Relaxed surfaces of HgAsNaO4 (Cmcm)

Miller indices refer to the conventional cell with roughly a = 6.2 Å, b = 9.4 Å, c = 6.8 Å. A slab's termination, or an adsorbate's site, needn't be the most stable one. Unless it was free, the lattice is the bulk crystal's, which may come from another functional.

A (001) slab (8 As, 8 Hg, 8 Na and 32 O atoms), relaxed in r2SCAN with the first 22 atoms held:
56
Lattice="5.4123 0 0 -1.4529 10.0744 0 0 0 29.2699" pbc="T T F"
Na 2.346 1.599 12.829
O 4.792 1.614 12.829
As 4.858 3.31 12.829
O 3.255 3.87 12.829
Na 4.326 6.636 12.829
O 1.359 6.651 12.829
As 1.425 8.348 12.829
O -0.178 8.907 12.829
O 0.214 3.834 14.243
O 2.194 8.871 14.243
Hg 0 0 14.635
Hg 1.98 5.037 14.635
O 1.766 1.203 15.027
O 3.745 6.24 15.027
O 4.137 1.168 16.441
As 2.534 1.727 16.441
Na -0.367 3.438 16.441
O 2.6 3.424 16.441
O 0.705 6.205 16.441
As -0.899 6.764 16.441
O -0.833 8.461 16.441
Na 1.613 8.475 16.441
O 3.616 7.544 7.868
Hg -1.129 9.494 7.875
O 1.016 1.332 8.014
O 0.062 5.516 8.723
O 3.491 0.276 8.777
Na -0.305 3.3 8.88
As 2.353 1.441 9.143
O 2.865 3.026 9.127
As -0.956 6.726 9.189
Na 1.865 8.095 9.388
O -0.213 8.028 9.945
O 3.234 6.305 10.314
O 1.644 1.196 10.685
Hg 1.923 4.78 10.819
Hg -1.437 10.013 11.082
O 0.139 3.832 11.357
O 2.221 8.941 11.453
O 3.718 6.171 17.817
O 1.841 1.205 17.913
Hg 1.964 5.098 18.188
Hg 0.056 0.258 18.451
O 0.336 3.842 18.585
O 2.705 8.806 18.956
O 0.74 7.084 19.325
Na 4.074 7.016 19.881
O 4.527 2.011 20.143
As -0.373 3.596 20.127
As 1.483 8.386 20.08
Na 2.285 1.737 20.39
O 3.901 4.761 20.493
O 0.465 9.596 20.547
O 0.963 3.706 21.256
Hg 1.655 5.618 21.395
O 2.323 7.567 21.402
